Relaxed surfaces of PdRh2Ir2 (I4/mmm)

Miller indices refer to the conventional cell with roughly a = 2.7 Å, c = 19.3 Å. A slab's termination, or an adsorbate's site, needn't be the most stable one. Unless it was free, the lattice is the bulk crystal's, which may come from another functional.

A (001) slab (2 Ir, 1 Pd and 2 Rh atoms), relaxed in RPBE with the first atom held:
5
Lattice="2.7457 0 0 0 2.7457 0 0 0 22.0784" pbc="T T F"
Ir 0 0 10.989
Rh 0 0 7.216
Ir 1.373 1.373 9.053
Rh 1.373 1.373 12.877
Pd 0 0 14.856

A (001) slab with N added as an adsorbate (8 Ir, 1 N, 4 Pd and 8 Rh atoms), relaxed in RPBE with the first 12 atoms held:
21
Lattice="5.4914 0 0 0 5.4914 0 0 0 22.0784" pbc="T T F"
Pd 0 0 5.973
Pd 2.746 0 5.973
Pd 0 2.746 5.973
Pd 2.746 2.746 5.973
Rh 1.373 1.373 7.951
Rh 4.119 1.373 7.951
Rh 1.373 4.119 7.951
Rh 4.119 4.119 7.951
Ir 0 0 9.839
Ir 2.746 0 9.839
Ir 0 2.746 9.839
Ir 2.746 2.746 9.839
Ir 1.373 1.373 11.692
Ir 4.119 1.373 11.757
Ir 1.373 4.119 11.757
Ir 4.119 4.119 11.807
Rh 0.03 0.03 13.685
Rh 2.716 0.03 13.685
Rh 0.03 2.716 13.685
Rh 2.716 2.716 13.685
N 1.373 1.373 14.477

A (001) slab with N added as an adsorbate (8 Ir, 1 N, 4 Pd and 8 Rh atoms), relaxed in RPBE with the first 12 atoms held:
21
Lattice="5.4914 0 0 0 5.4914 0 0 0 22.0784" pbc="T T F"
Pd 0 0 5.973
Pd 2.746 0 5.973
Pd 0 2.746 5.973
Pd 2.746 2.746 5.973
Rh 1.373 1.373 7.951
Rh 4.119 1.373 7.951
Rh 1.373 4.119 7.951
Rh 4.119 4.119 7.951
Ir 0 0 9.839
Ir 2.746 0 9.839
Ir 0 2.746 9.839
Ir 2.746 2.746 9.839
Ir 1.355 1.373 11.78
Ir 4.136 1.373 11.78
Ir 1.387 4.119 11.752
Ir 4.104 4.119 11.752
Rh 2.746 0.009 13.595
Rh 2.746 2.737 13.595
Rh 0 0.021 13.775
Rh 0 2.724 13.775
N 0 4.119 14.943

A (001) slab with O added as an adsorbate (8 Ir, 1 O, 4 Pd and 8 Rh atoms), relaxed in RPBE with the first 12 atoms held:
21
Lattice="5.4914 0 0 0 5.4914 0 0 0 22.0784" pbc="T T F"
Pd 0 0 5.973
Pd 2.746 0 5.973
Pd 0 2.746 5.973
Pd 2.746 2.746 5.973
Rh 1.373 1.373 7.951
Rh 4.119 1.373 7.951
Rh 1.373 4.119 7.951
Rh 4.119 4.119 7.951
Ir 0 0 9.839
Ir 2.746 0 9.839
Ir 0 2.746 9.839
Ir 2.746 2.746 9.839
Ir 1.373 1.373 11.697
Ir 4.119 1.373 11.755
Ir 1.373 4.119 11.755
Ir 4.119 4.119 11.867
Rh 0.03 0.03 13.648
Rh 2.715 0.03 13.648
Rh 0.03 2.715 13.648
Rh 2.715 2.715 13.648
O 1.373 1.373 14.719

A (001) slab with O added as an adsorbate (8 Ir, 1 O, 4 Pd and 8 Rh atoms), relaxed in RPBE with the first 12 atoms held:
21
Lattice="5.4914 0 0 0 5.4914 0 0 0 22.0784" pbc="T T F"
Pd 0 0 5.973
Pd 2.746 0 5.973
Pd 0 2.746 5.973
Pd 2.746 2.746 5.973
Rh 1.373 1.373 7.951
Rh 4.119 1.373 7.951
Rh 1.373 4.119 7.951
Rh 4.119 4.119 7.951
Ir 0 0 9.839
Ir 2.746 0 9.839
Ir 0 2.746 9.839
Ir 2.746 2.746 9.839
Ir 1.385 4.119 11.747
Ir 4.107 4.119 11.747
Ir 1.349 1.373 11.803
Ir 4.143 1.373 11.803
Rh 2.746 0.008 13.601
Rh 2.746 2.738 13.601
Rh 0 0.025 13.719
Rh 0 2.721 13.719
O 0 4.119 15.029
